Relaxed structures: Fm-3m PbSe(100) on Fm-3m NaF(100)

5 cells of PbSe(100) on 9 of NaF(100), with [031] along [011]; the film is strained by −0.8% and −0.8% in the plane and +0.4% along its normal. The learned potential PET-MAD placed the film on the substrate, for up to three pairs of terminations. DFT then relaxed up to 6 Å on each side of the interface, with the rest of the substrate held and the rest of the film rigid, and the same atoms of each slab alone.

The interface (72 F, 72 Na, 40 Pb and 40 Se atoms), relaxed in r2SCAN+rVV10:
224
Lattice="9.6432 0 0 0 9.6432 0 0 0 53.76" pbc="T T F"
Na 1.608 1.605 6.631
Na 4.822 1.605 6.631
Na 8.037 1.605 6.631
F 0.002 3.213 6.595
F 3.216 3.213 6.595
F 6.431 3.213 6.595
Na 1.608 4.819 6.631
Na 4.822 4.819 6.631
Na 8.037 4.819 6.631
F 0.002 6.427 6.595
F 3.216 6.427 6.595
F 6.431 6.427 6.595
Na 1.608 8.033 6.631
Na 4.822 8.033 6.631
Na 8.037 8.033 6.631
F 0.002 9.641 6.595
F 3.216 9.641 6.595
F 6.431 9.641 6.595
Na 0.006 0.003 8.905
Na 3.22 0.003 8.905
Na 6.435 0.003 8.905
F 1.615 1.611 8.911
F 4.829 1.611 8.911
F 8.044 1.611 8.911
Na 0.006 3.217 8.905
Na 3.22 3.217 8.905
Na 6.435 3.217 8.905
F 1.615 4.825 8.911
F 4.829 4.825 8.911
F 8.044 4.825 8.911
Na 0.006 6.432 8.905
Na 3.22 6.432 8.905
Na 6.435 6.432 8.905
F 1.615 8.04 8.911
F 4.829 8.04 8.911
F 8.044 8.04 8.911
F 0 0 11.199
F 3.214 0 11.199
F 6.429 0 11.199
Na 1.607 1.607 11.199
Na 4.822 1.607 11.199
Na 8.036 1.607 11.199
F 0 3.214 11.199
F 3.214 3.214 11.199
F 6.429 3.214 11.199
Na 1.607 4.822 11.199
Na 4.822 4.822 11.199
Na 8.036 4.822 11.199
F 0 6.429 11.199
F 3.214 6.429 11.199
F 6.429 6.429 11.199
Na 1.607 8.036 11.199
Na 4.822 8.036 11.199
Na 8.036 8.036 11.199
Na 0 0 13.472
Na 3.214 0 13.472
Na 6.429 0 13.472
F 1.607 1.607 13.472
F 4.822 1.607 13.472
F 8.036 1.607 13.472
Na 0 3.214 13.472
Na 3.214 3.214 13.472
Na 6.429 3.214 13.472
F 1.607 4.822 13.472
F 4.822 4.822 13.472
F 8.036 4.822 13.472
Na 0 6.429 13.472
Na 3.214 6.429 13.472
Na 6.429 6.429 13.472
F 1.607 8.036 13.472
F 4.822 8.036 13.472
F 8.036 8.036 13.472
F 0 0 15.745
F 3.214 0 15.745
F 6.429 0 15.745
Na 1.607 1.607 15.745
Na 4.822 1.607 15.745
Na 8.036 1.607 15.745
F 0 3.214 15.745
F 3.214 3.214 15.745
F 6.429 3.214 15.745
Na 1.607 4.822 15.745
Na 4.822 4.822 15.745
Na 8.036 4.822 15.745
F 0 6.429 15.745
F 3.214 6.429 15.745
F 6.429 6.429 15.745
Na 1.607 8.036 15.745
Na 4.822 8.036 15.745
Na 8.036 8.036 15.745
Na 6.425 0.008 18.045
Na 9.642 0.005 18.011
F 1.612 1.609 18.028
F 4.815 1.61 18.045
F 8.037 1.614 18.029
Na 0.006 3.22 18.044
Na 3.21 3.218 18.03
Na 6.426 3.212 18.03
F 1.608 4.83 18.045
F 4.821 4.825 18.013
F 8.036 4.817 18.044
Na 3.214 6.437 18.031
Na 6.434 6.43 18.029
Na 9.636 6.427 18.044
F 1.604 8.035 18.029
F 4.827 8.038 18.045
F 8.033 8.04 18.029
Na 3.218 9.639 18.044
F 9.642 0.007 20.262
Na 1.62 1.604 20.307
Na 8.041 1.622 20.31
F 3.202 3.227 20.32
F 6.419 3.204 20.315
Na 4.821 4.828 20.262
F 3.218 6.446 20.32
F 6.444 6.427 20.314
Na 1.596 8.03 20.308
Na 8.028 8.048 20.31
F 3.228 9.627 20.349
F 6.415 0.023 20.353
Na 4.799 1.61 20.353
F 0.021 3.231 20.351
Na 1.607 4.845 20.351
Na 8.036 4.802 20.352
F 9.626 6.417 20.352
Na 4.843 8.039 20.354
Na 9.642 0.016 22.483
F 4.82 4.835 22.457
F 1.637 1.584 22.556
F 8.062 1.641 22.566
Na 6.381 3.196 22.59
Na 3.191 3.265 22.6
Na 6.463 6.39 22.587
Na 3.254 6.47 22.598
F 1.569 8.02 22.558
F 8.014 8.075 22.567
Na 6.456 0.056 22.678
F 4.75 1.623 22.743
Na 0.05 3.189 22.674
F 8.024 4.755 22.714
Na 9.586 6.463 22.675
F 4.892 8.026 22.736
Na 3.183 9.592 22.668
F 1.621 4.897 22.768
Se 6.74 0.876 25.707
Pb 3.925 1.82 25.701
Se 0.938 2.812 25.702
Pb 7.738 3.856 25.714
Se 4.807 4.744 25.678
Pb 1.87 5.618 25.689
Se 8.675 6.676 25.703
Pb 5.685 7.687 25.702
Se 2.876 8.612 25.698
Pb 9.625 9.551 25.793
Se 3.845 1.849 28.645
Se 7.7 3.783 28.644
Pb 4.8 4.745 28.615
Se 1.909 5.706 28.644
Se 5.767 7.64 28.642
Se 9.627 9.564 28.645
Pb 6.719 0.887 28.661
Pb 0.952 2.83 28.655
Pb 8.661 6.66 28.658
Pb 2.89 8.597 28.653
Se 6.734 0.889 31.802
Pb 3.841 1.853 31.802
Se 0.948 2.818 31.802
Pb 7.698 3.782 31.802
Se 4.805 4.746 31.802
Pb 1.912 5.711 31.802
Se 8.663 6.675 31.802
Pb 5.77 7.639 31.802
Se 2.877 8.604 31.802
Pb 9.627 9.568 31.802
Pb 6.734 0.889 34.888
Se 3.841 1.853 34.888
Pb 0.948 2.818 34.888
Se 7.698 3.782 34.888
Pb 4.805 4.746 34.888
Se 1.912 5.711 34.888
Pb 8.663 6.675 34.888
Se 5.77 7.639 34.888
Pb 2.877 8.604 34.888
Se 9.627 9.568 34.888
Se 6.734 0.889 37.974
Pb 3.841 1.853 37.974
Se 0.948 2.818 37.974
Pb 7.698 3.782 37.974
Se 4.805 4.746 37.974
Pb 1.912 5.711 37.974
Se 8.663 6.675 37.974
Pb 5.77 7.639 37.974
Se 2.877 8.604 37.974
Pb 9.627 9.568 37.974
Pb 6.734 0.889 41.06
Se 3.841 1.853 41.06
Pb 0.948 2.818 41.06
Se 7.698 3.782 41.06
Pb 4.805 4.746 41.06
Se 1.912 5.711 41.06
Pb 8.663 6.675 41.06
Se 5.77 7.639 41.06
Pb 2.877 8.604 41.06
Se 9.627 9.568 41.06
Se 6.737 0.881 44.252
Pb 3.843 1.846 44.277
Se 0.951 2.81 44.252
Pb 7.701 3.774 44.277
Se 4.809 4.739 44.252
Pb 1.915 5.703 44.277
Se 8.666 6.667 44.252
Pb 5.772 7.632 44.277
Se 2.88 8.596 44.252
Pb 9.629 9.56 44.277
Pb 6.733 0.882 47.14
Pb 0.947 2.811 47.14
Pb 4.804 4.739 47.14
Pb 8.662 6.668 47.14
Pb 2.876 8.596 47.14
Se 3.846 1.847 47.177
Se 7.703 3.775 47.177
Se 1.917 5.704 47.177
Se 5.775 7.632 47.177
Se 9.632 9.561 47.177

The strained slab of Fm-3m PbSe(100) alone (40 Pb and 40 Se atoms), relaxed in r2SCAN+rVV10:
80
Lattice="9.6432 0 0 0 9.6432 0 0 0 34.56" pbc="T T F"
Se 6.733 0.889 6.528
Se 0.947 2.817 6.527
Se 4.805 4.746 6.528
Se 8.663 6.674 6.528
Se 2.876 8.603 6.528
Pb 3.835 1.852 6.587
Pb 7.692 3.78 6.587
Pb 1.907 5.707 6.587
Pb 5.764 7.637 6.587
Pb 9.62 9.566 6.587
Pb 6.731 0.888 9.468
Se 3.84 1.853 9.498
Pb 0.945 2.817 9.468
Se 7.697 3.781 9.498
Pb 4.802 4.745 9.468
Se 1.911 5.71 9.498
Pb 8.659 6.674 9.468
Se 5.768 7.639 9.498
Pb 2.874 8.603 9.469
Se 9.626 9.567 9.498
Se 6.728 0.893 12.651
Pb 3.835 1.857 12.651
Se 0.943 2.821 12.651
Pb 7.693 3.786 12.651
Se 4.8 4.75 12.651
Pb 1.907 5.714 12.651
Se 8.657 6.678 12.651
Pb 5.764 7.643 12.651
Se 2.871 8.607 12.651
Pb 9.621 9.572 12.651
Pb 6.728 0.893 15.737
Se 3.835 1.857 15.737
Pb 0.943 2.821 15.737
Se 7.693 3.786 15.737
Pb 4.8 4.75 15.737
Se 1.907 5.714 15.737
Pb 8.657 6.678 15.737
Se 5.764 7.643 15.737
Pb 2.871 8.607 15.737
Se 9.621 9.572 15.737
Se 6.728 0.893 18.823
Pb 3.835 1.857 18.823
Se 0.943 2.821 18.823
Pb 7.693 3.786 18.823
Se 4.8 4.75 18.823
Pb 1.907 5.714 18.823
Se 8.657 6.678 18.823
Pb 5.764 7.643 18.823
Se 2.871 8.607 18.823
Pb 9.621 9.572 18.823
Pb 6.728 0.893 21.909
Se 3.835 1.857 21.909
Pb 0.943 2.821 21.909
Se 7.693 3.786 21.909
Pb 4.8 4.75 21.909
Se 1.907 5.714 21.909
Pb 8.657 6.678 21.909
Se 5.764 7.643 21.909
Pb 2.871 8.607 21.909
Se 9.621 9.572 21.909
Se 6.732 0.885 25.101
Pb 3.838 1.849 25.126
Se 0.946 2.814 25.101
Pb 7.695 3.778 25.126
Se 4.803 4.742 25.101
Pb 1.909 5.706 25.126
Se 8.66 6.671 25.101
Pb 5.766 7.635 25.126
Se 2.874 8.6 25.101
Pb 9.624 9.564 25.126
Pb 6.728 0.885 27.989
Se 3.84 1.85 28.026
Pb 0.942 2.814 27.989
Se 7.698 3.779 28.026
Pb 4.799 4.743 27.989
Se 1.912 5.707 28.026
Pb 8.656 6.671 27.989
Se 5.769 7.636 28.026
Pb 2.87 8.6 27.989
Se 9.626 9.565 28.026
